Relaxed structures: Sr0.5Ca0.5SnO3/NaTaO3 on SrTiO3(001)

Each layer is strained to the substrate's lattice, and an alloy is one ordered cell. In a superlattice, the layers' middles were held while the interfaces relaxed.

A superlattice of the two layers (Ca6Na11O72Sn13Sr7Ta11), relaxed in r2SCAN:
120
Lattice="5.524 0 0 0 5.524 0 0 0 47.936" pbc="T T T"
Ta 5.512 5.505 0.014
O 3.897 1.053 0.183
O 4.451 3.871 0.216
O 0.388 0.102 1.92
Na 5.517 2.645 1.973
O 2.364 2.817 1.969
Na 2.782 5.393 1.981
O 3.979 1.211 3.616
O 4.332 3.977 3.607
Ta 0.006 0.003 3.892
Ta 2.762 2.762 3.862
O 1.565 4.333 4.146
O 1.207 1.558 4.166
Na 2.74 0.121 5.822
O 3.139 2.703 5.823
Na 0.021 2.878 5.823
O 5.146 5.458 5.82
O 1.205 1.556 7.489
O 1.557 4.318 7.489
Ta 0 0 7.76
Ta 2.762 2.762 7.76
O 3.967 1.206 8.031
O 4.319 3.968 8.031
O 0.379 0.065 9.7
Na 5.501 2.646 9.7
O 2.383 2.827 9.7
Na 2.785 5.408 9.7
O 3.967 1.206 11.369
O 4.319 3.968 11.369
Ta 0 0 11.64
Ta 2.762 2.762 11.64
O 1.205 1.556 11.911
O 1.557 4.318 11.911
Na 2.739 0.116 13.58
O 3.141 2.697 13.58
Na 0.023 2.878 13.58
O 5.145 5.459 13.58
O 1.197 1.565 15.233
O 1.561 4.326 15.274
Ta 5.52 0.005 15.514
Ta 2.763 2.759 15.515
O 3.957 1.201 15.77
O 4.321 3.968 15.792
Na 0 2.653 17.42
Na 2.762 5.432 17.425
O 0.355 0.122 17.453
O 2.395 2.773 17.452
O 4.338 3.953 19.077
O 3.928 1.165 19.2
Ta 5.509 0.014 19.395
Ta 2.771 2.799 19.399
O 1.592 4.351 19.561
O 1.206 1.558 19.694
O 3.123 2.811 21.32
O 5.229 5.346 21.319
Sr 2.713 0.155 21.426
Na 5.522 2.89 21.447
O 1.113 1.638 23.018
O 1.687 4.437 23.229
Sn 2.75 2.755 23.416
Sn 0.008 5.51 23.413
O 3.859 1.092 23.579
O 4.412 3.865 23.824
Ca 5.515 2.572 25.435
Sr 2.808 5.347 25.445
O 0.327 0.237 25.454
O 2.312 2.733 25.456
O 4.452 3.838 27.089
O 3.849 1.09 27.272
Sn 0 0.002 27.492
Sn 2.766 2.763 27.493
O 1.675 4.431 27.715
O 1.082 1.68 27.899
Sr 2.719 0.191 29.527
O 3.225 2.772 29.533
Ca 0.018 2.964 29.525
O 5.179 5.291 29.532
O 1.078 1.681 31.164
O 1.672 4.429 31.334
Sn 0 0 31.57
Sn 2.762 2.762 31.57
O 3.852 1.095 31.805
O 4.446 3.843 31.975
O 0.346 0.229 33.615
Ca 5.505 2.56 33.615
O 2.301 2.757 33.615
Sr 2.805 5.333 33.615
O 4.446 3.843 35.256
O 3.852 1.095 35.425
Sn 0 0 35.661
Sn 2.762 2.762 35.661
O 1.672 4.429 35.897
O 1.078 1.681 36.066
Sr 2.719 0.191 37.707
O 3.223 2.767 37.707
Ca 0.019 2.964 37.707
O 5.178 5.295 37.707
O 1.075 1.68 39.353
O 1.671 4.428 39.52
Sn 2.76 2.759 39.753
Sn 5.522 5.522 39.754
O 3.85 1.093 39.996
O 4.442 3.842 40.165
O 0.344 0.222 41.804
Ca 5.499 2.557 41.805
O 2.296 2.755 41.803
Sr 2.801 5.323 41.799
O 4.436 3.838 43.458
O 3.842 1.079 43.607
Sn 2.755 2.748 43.848
Sn 5.519 5.52 43.848
O 1.652 4.408 44.102
O 1.072 1.671 44.258
Sr 2.725 0.162 45.89
O 3.228 2.737 45.885
Ca 0.032 2.965 45.923
O 5.189 5.342 45.916
O 1.122 1.556 47.505
O 1.552 4.335 47.593
Sn 2.767 2.748 47.924
